Relaxed point defects in InAlSiTe4 (I222)

Each is one defect in a periodic cell, named by the atoms that it adds and removes. Nearby atoms may have rearranged, and its site needn't be the most stable one. Unless it was free, the lattice is the bulk crystal's, which may come from another functional.

One interstitial H atom (Al8HIn8Si8Te32, charge +1), loosely relaxed in r2SCAN+rVV10:
57
Lattice="0 0 -13.1873 -8.3658 8.3656 -6.5936 8.3658 8.3656 -6.5936" pbc="T T T"
Te 1.425 11.154 -21.376
Te -1.412 13.942 -21.375
Al -4.16 8.391 -19.794
In 0.023 8.387 -19.785
Si 0.013 12.556 -19.796
In -0.017 16.705 -19.776
Te -1.391 11.159 -18.202
Te 1.439 13.964 -18.23
Te -2.757 6.988 -18.074
Te 5.608 6.981 -18.083
Te -5.599 9.769 -18.077
Te 2.777 9.776 -18.1
Si -4.182 8.374 -16.504
Si 4.191 8.392 -16.515
Al 0.037 12.564 -16.516
In -3.987 12.536 -16.234
Te -5.574 6.983 -14.909
Te 2.746 7.015 -14.945
Te -2.76 9.777 -14.908
Te 5.597 9.784 -14.921
Te 1.43 2.837 -14.75
Te -1.471 5.586 -14.82
Te 1.46 11.196 -14.774
Te -1.376 13.973 -14.795
In 0.005 8.565 -13.463
Si -0.134 4.143 -13.271
Al -4.161 8.353 -13.179
Al 4.173 8.387 -13.215
Si 0.018 12.576 -13.188
Te -1.488 2.767 -11.635
H 2.529 4.581 -11.624
Te 1.221 5.666 -11.589
Te -1.398 11.167 -11.634
Te 1.424 13.975 -11.613
Te 5.55 6.929 -11.52
Te -2.716 6.971 -11.477
Te -5.573 9.743 -11.464
Te 2.743 9.745 -11.48
In -4.195 4.227 -9.905
Si -4.14 8.369 -9.89
Si 4.183 8.352 -9.924
In 4.164 12.513 -9.934
Al 0.017 12.557 -9.903
Al -0.121 4.066 -9.826
Te 5.62 9.746 -8.359
Te -5.572 6.986 -8.318
Te 2.783 6.963 -8.327
Te -2.742 9.785 -8.32
Te 1.429 2.78 -8.194
Te -1.448 5.556 -8.157
Si 0.012 4.176 -6.594
In -8.344 8.364 -6.6
Al 4.201 8.378 -6.621
Te -1.39 2.776 -5.013
Te 1.436 5.586 -5.036
Al 0.014 4.204 -3.321
In 4.212 4.216 -3.339

One interstitial H atom (Al8HIn8Si8Te32, charge -1), loosely relaxed in r2SCAN+rVV10:
57
Lattice="0 0 -13.1873 -8.3658 8.3656 -6.5936 8.3658 8.3656 -6.5936" pbc="T T T"
Al 0.001 12.639 -23.083
Te 1.472 11.266 -21.397
Te -1.445 13.95 -21.333
Al 4.207 8.396 -19.767
Si -0.013 12.547 -19.77
Te -1.365 11.087 -18.212
Te 1.41 13.939 -18.195
Te -2.723 6.998 -18.072
Te 5.606 6.978 -18.053
Te 2.718 9.715 -18.069
Te -5.594 9.75 -18.066
Al 0.005 4.211 -16.487
In -4.075 4.297 -16.472
In 4.063 4.299 -16.516
Si -4.164 8.364 -16.493
Si 4.163 8.363 -16.485
In -4.06 12.428 -16.509
In 4.048 12.425 -16.458
Al 0.005 12.513 -16.488
Te -5.603 6.981 -14.925
Te 2.724 7 -14.907
Te -2.724 9.722 -14.907
Te 5.593 9.753 -14.91
Te 1.411 2.782 -14.785
Te -1.371 5.628 -14.759
Te 1.367 11.085 -14.758
Te -1.406 13.94 -14.787
In 0.002 0.005 -13.185
Si -0.012 4.171 -13.206
Al 4.197 8.323 -13.202
Al -4.201 8.392 -13.209
In 8.349 8.358 -13.199
Si 0.012 12.555 -13.206
In -0.004 8.353 -11.867
Te -1.438 2.765 -11.64
Te 1.476 5.452 -11.583
Te -1.478 11.279 -11.586
Te 1.441 13.964 -11.64
Te -2.91 6.909 -11.466
Te 5.653 6.942 -11.503
Te -5.66 9.762 -11.501
Te 2.893 9.784 -11.451
Al 0.002 4.082 -9.895
H -0.001 8.345 -9.897
Si -4.289 8.357 -9.899
Si 4.294 8.356 -9.889
Te 2.911 6.917 -8.321
Te -5.652 6.956 -8.286
Te -2.893 9.796 -8.34
Te 5.655 9.778 -8.286
Te 1.434 2.755 -8.15
Te -1.485 5.437 -8.205
In 0.004 8.348 -7.926
Si 0.009 4.168 -6.584
Al -4.189 8.331 -6.588
Te -1.408 2.785 -4.999
Te 1.367 5.635 -5.033

One interstitial H atom (Al8HIn8Si8Te32, atomic moments summing to 0.5 μB), loosely relaxed in r2SCAN+rVV10:
57
Lattice="0 0 -13.1873 -8.3658 8.3656 -6.5936 8.3658 8.3656 -6.5936" pbc="T T T"
Al -0.023 12.594 -23.076
Te 1.417 11.176 -21.371
Te -1.435 13.932 -21.315
In 8.354 8.364 -19.757
In -0.014 16.715 -19.779
Al 4.182 8.416 -19.738
Si -0.045 12.513 -19.739
Te -1.376 11.052 -18.183
Te 1.388 13.91 -18.181
Te -2.708 6.978 -18.036
Te 5.577 6.977 -18.045
Te -5.582 9.731 -18.039
Te 2.704 9.727 -18.035
Al 0.015 4.234 -16.466
In -4.046 4.302 -16.482
In 4.037 4.32 -16.517
Si -4.154 8.344 -16.464
Si 4.161 8.376 -16.464
In -4.056 12.389 -16.502
In 4.019 12.404 -16.473
Al -0.01 12.486 -16.464
Te -5.594 6.97 -14.892
Te 2.714 7.015 -14.894
Te -2.709 9.71 -14.891
Te 5.601 9.755 -14.89
Te 1.401 2.777 -14.777
Te -1.4 13.934 -14.769
Te -1.353 5.647 -14.737
Te 1.347 11.058 -14.736
Si 0.012 4.191 -13.188
Al 4.179 8.348 -13.186
Al -4.174 8.376 -13.186
Si -0.004 12.533 -13.183
In -0.007 8.359 -12.299
Te -1.427 2.81 -11.61
Te 1.514 5.479 -11.58
Te -1.511 11.255 -11.577
Te 1.436 13.925 -11.607
Te 5.613 6.957 -11.477
Te -5.619 9.752 -11.47
Te -2.878 6.883 -11.448
Te 2.871 9.825 -11.44
H 0.001 8.358 -10.136
Al 0.033 4.134 -9.891
Si -4.246 8.338 -9.884
Si 4.253 8.382 -9.883
Te -5.633 6.966 -8.27
Te 2.825 6.967 -8.297
In -0.009 8.36 -8.299
Te -2.825 9.763 -8.293
Te 5.634 9.769 -8.267
Te -1.42 5.536 -8.178
Te 1.424 2.772 -8.136
Si 0.051 4.208 -6.555
Al -4.175 8.305 -6.548
Te -1.385 2.819 -4.998
Te 1.383 5.671 -4.995
